Relaxed structures: I4/mmm MoSi2(101) on R-3m B6O(10-11)

5 cells of MoSi2(101) on 3 of B6O(10-11), with [10-1] along [10-1-2]; the film is strained by +3.5% and +0.8% in the plane and −0.8% along its normal. The learned potential PET-MAD placed the film on the substrate, for up to three pairs of terminations. DFT then relaxed up to 6 Å on each side of the interface, with the rest of the substrate held and the rest of the film rigid, and the same atoms of each slab alone.

The interface (144 B, 20 Mo, 24 O and 40 Si atoms), relaxed in r2SCAN+rVV10:
228
Lattice="7.4477 4.5773 0 -7.9436 4.5773 0 0 0 43.2" pbc="T T F"
O -7.291 4.977 7.591
O -2.161 4.977 7.591
O 2.97 4.977 7.591
B -1.438 2.268 7.896
B -5.201 3.11 7.902
B -0.07 3.11 7.902
B 5.06 3.109 7.902
B -4.251 6.845 7.896
B 0.879 6.845 7.896
B 0.027 1.421 8.309
B -6.663 3.957 8.308
B -1.533 3.957 8.308
B 3.598 3.957 8.308
B -2.786 5.998 8.309
B 2.344 5.998 8.309
B -1.545 1.151 9.206
B -4.144 2.707 9.194
B -2.483 2.679 9.206
B 0.987 2.707 9.194
B 2.647 2.679 9.206
B -5.084 4.234 9.195
B 0.046 4.234 9.195
B 5.177 4.234 9.195
B -4.358 5.728 9.206
B 0.772 5.728 9.206
B -1.827 7.284 9.194
B -0.166 7.256 9.206
B -0.023 1.477 10.08
B -6.636 3.888 10.08
B -1.506 3.888 10.08
B 3.624 3.888 10.08
B -2.837 6.055 10.08
B 2.294 6.055 10.08
B -1.53 2.213 10.636
B 3.6 2.213 10.636
B -5.14 3.147 10.599
B -0.01 3.147 10.599
B 5.121 3.147 10.599
B 0.787 6.791 10.636
O 0.68 0.417 10.847
O -2.133 4.995 10.847
O 2.997 4.995 10.847
O -4.499 3.542 11.888
O 0.632 3.542 11.888
O 5.762 3.541 11.888
B 1.319 0.811 12.124
B -2.272 1.757 12.083
B 2.858 1.757 12.083
B -1.494 5.388 12.124
B 3.636 5.388 12.124
B 0.045 6.334 12.083
B -3.79 2.481 12.657
B 1.341 2.481 12.657
B -5.124 4.653 12.657
B 0.006 4.653 12.657
B 5.137 4.653 12.657
B -1.472 7.059 12.657
B -1.34 1.285 13.524
B 0.348 1.258 13.543
B -2.272 2.801 13.524
B 2.858 2.801 13.524
B -6.664 4.319 13.543
B -1.533 4.319 13.543
B 3.597 4.319 13.543
B -2.465 5.836 13.543
B 2.665 5.836 13.543
B -4.153 5.862 13.524
B 0.977 5.862 13.524
B 0.045 7.379 13.524
B -3.811 2.468 14.41
B 1.319 2.468 14.41
B -5.146 4.64 14.41
B -0.016 4.64 14.41
B 5.115 4.64 14.41
B -1.494 7.045 14.41
B -2.311 1.733 14.943
B 2.819 1.733 14.943
B 0.006 6.31 14.943
B 1.28 0.787 14.984
B -1.533 5.364 14.984
B 3.597 5.364 14.984
O -4.437 3.579 15.179
O 0.693 3.579 15.179
O 5.824 3.579 15.179
O -1.685 2.117 16.238
O 3.445 2.117 16.238
O 0.632 6.695 16.238
B 0.541 0.333 16.433
B -2.272 4.91 16.433
B 2.858 4.91 16.433
B -3.811 3.964 16.474
B 1.319 3.964 16.474
B 6.45 3.964 16.474
B -0.976 1.057 17.007
B -2.311 3.229 17.007
B 2.819 3.229 17.007
B -3.789 5.634 17.007
B 1.341 5.634 17.007
B 0.006 7.806 17.007
B 0.541 1.377 17.874
B -3.85 2.895 17.893
B 1.28 2.895 17.893
B -6.47 4.438 17.874
B -4.782 4.412 17.893
B -1.34 4.438 17.874
B 0.348 4.412 17.893
B 3.791 4.438 17.874
B 5.478 4.412 17.893
B -2.272 5.955 17.874
B 2.858 5.955 17.874
B -1.533 7.472 17.893
B -0.998 1.044 18.76
B -2.333 3.215 18.76
B 2.798 3.215 18.76
B -3.811 5.621 18.76
B 1.319 5.621 18.76
B -0.016 7.793 18.76
B 0.502 0.309 19.293
B -3.851 3.94 19.334
B 1.28 3.94 19.334
B 6.41 3.94 19.334
B -2.311 4.886 19.293
B 2.819 4.886 19.293
O -1.624 2.155 19.529
O 3.507 2.155 19.529
O 0.693 6.732 19.529
O 1.131 0.698 20.59
O -1.685 5.271 20.566
O 3.45 5.271 20.59
B -0.997 2.541 20.815
B 4.133 2.54 20.815
B -4.595 3.482 20.803
B 0.541 3.488 20.773
B 1.318 7.117 20.834
B -2.27 8.062 20.773
B -0.986 4.202 21.326
B -2.323 6.377 21.326
B 0.51 1.821 21.359
B -6.117 4.213 21.368
B 4.172 4.21 21.359
B 2.817 6.371 21.369
B -1.023 1.475 22.238
B -3.658 2.995 22.246
B -1.974 2.983 22.222
B 1.479 3.045 22.222
B 3.171 2.998 22.239
B -4.605 4.538 22.247
B 0.52 4.54 22.2
B 5.702 4.522 22.222
B -3.857 6.046 22.222
B -1.34 7.568 22.2
B 0.347 7.562 22.25
B 1.277 6.049 22.25
B 0.517 1.825 23.124
B -1.032 4.235 23.067
B 4.179 4.214 23.124
B -6.15 4.254 23.133
B -2.314 6.321 23.067
B 2.839 6.323 23.133
B -1.028 2.54 23.663
B -4.627 3.462 23.716
B 0.498 3.56 23.662
B -3.822 7.091 23.663
B 1.301 7.106 23.686
B -2.225 7.992 23.662
O -1.652 5.292 23.765
O 1.14 0.752 23.855
O 3.502 5.253 23.855
Si 1.103 4.807 25.224
Si -0.837 7.97 25.224
Si -1.736 1.464 25.322
Si 2.838 2.37 25.323
Si -3.504 4.152 25.303
Mo 1.698 7.351 26.029
Mo 0.629 0.961 26.172
Mo -1.115 3.689 26.218
Mo 3.457 4.705 26.174
Mo -2.839 6.49 26.214
Si -0.404 6.058 26.993
Si -3.283 2.42 27.053
Si 1.302 3.331 27.132
Si 5.877 4.236 27.131
Si -4.95 5.133 27.053
Si -0.808 2.015 28.029
Si 3.749 2.947 28.027
Si 2.052 5.707 27.998
Si 0.393 8.41 27.998
Si -2.501 4.769 28.052
Mo 1.615 1.621 29.039
Mo -4.659 3.443 29.044
Mo 4.495 5.285 29.038
Mo -0.074 4.377 29.056
Mo -1.756 7.111 29.055
Si -2.224 3.047 30.006
Si 2.341 3.968 30.007
Si 6.916 4.873 30.007
Si -3.911 5.794 30.005
Si 0.654 6.708 29.989
Si 0.236 2.67 30.979
Si 4.804 3.586 30.979
Si -6.019 4.501 30.979
Si -1.452 5.417 30.979
Si 3.116 6.332 30.979
Mo -1.912 1.347 31.939
Mo 2.656 2.263 31.939
Mo -3.6 4.094 31.939
Mo 0.968 5.009 31.939
Mo -0.72 7.756 31.939
Si 0.501 0.94 32.963
Si -1.187 3.686 32.963
Si 3.381 4.602 32.963
Si -2.875 6.433 32.963
Si 1.693 7.348 32.963
Si -3.28 2.395 33.916
Si 1.288 3.311 33.916
Si 5.856 4.226 33.916
Si -4.968 5.141 33.916
Si -0.4 6.057 33.916
Mo -0.9 1.967 34.817
Mo 3.668 2.882 34.817
Mo -2.588 4.713 34.817
Mo 1.98 5.628 34.817
Mo 0.292 8.375 34.817
Si 1.507 1.551 35.646
Si -4.749 3.381 35.646
Si -0.181 4.297 35.646
Si 4.387 5.212 35.646
Si -1.869 7.043 35.646

The strained slab of I4/mmm MoSi2(101) alone (20 Mo and 40 Si atoms), relaxed in r2SCAN+rVV10:
60
Lattice="7.4477 4.5773 0 -7.9436 4.5773 0 0 0 24" pbc="T T F"
Si -1.771 1.433 6.822
Si 2.796 2.349 6.822
Si -3.459 4.18 6.822
Si 1.108 5.095 6.822
Si -0.579 7.842 6.822
Mo 0.606 1.004 7.676
Mo -1.082 3.75 7.676
Mo 3.486 4.666 7.676
Mo -2.769 6.497 7.676
Mo 1.798 7.412 7.676
Si -3.262 2.408 8.573
Si 1.305 3.324 8.573
Si 5.873 4.239 8.573
Si -4.95 5.155 8.573
Si -0.383 6.07 8.574
Si -0.796 2.036 9.529
Si 3.771 2.951 9.529
Si -2.484 4.782 9.529
Si 2.084 5.698 9.529
Si 0.396 8.444 9.529
Mo 1.633 1.635 10.554
Mo -4.623 3.466 10.554
Mo -0.055 4.381 10.554
Mo 4.512 5.297 10.554
Mo -1.743 7.127 10.554
Si -0.514 0.316 11.508
Si -2.202 3.062 11.508
Si 2.366 3.978 11.508
Si -3.89 5.808 11.508
Si 0.678 6.724 11.508
Si 0.258 2.687 12.482
Si 4.826 3.602 12.482
Si -5.997 4.517 12.482
Si -1.43 5.433 12.482
Si 3.138 6.348 12.482
Mo -1.89 1.363 13.442
Mo 2.678 2.279 13.442
Mo -3.578 4.11 13.442
Mo 0.99 5.025 13.442
Mo -0.698 7.772 13.442
Si 0.523 0.956 14.465
Si -1.165 3.703 14.465
Si 3.403 4.618 14.465
Si -2.853 6.449 14.465
Si 1.715 7.364 14.465
Si -3.258 2.411 15.419
Si 1.31 3.327 15.419
Si 5.878 4.242 15.419
Si -4.946 5.158 15.419
Si -0.378 6.073 15.419
Mo -0.878 1.983 16.32
Mo 3.69 2.898 16.32
Mo -2.566 4.729 16.32
Mo 2.002 5.644 16.32
Mo 0.314 8.391 16.32
Si 1.529 1.567 17.149
Si -4.727 3.398 17.149
Si -0.159 4.313 17.149
Si 4.409 5.229 17.149
Si -1.847 7.059 17.149
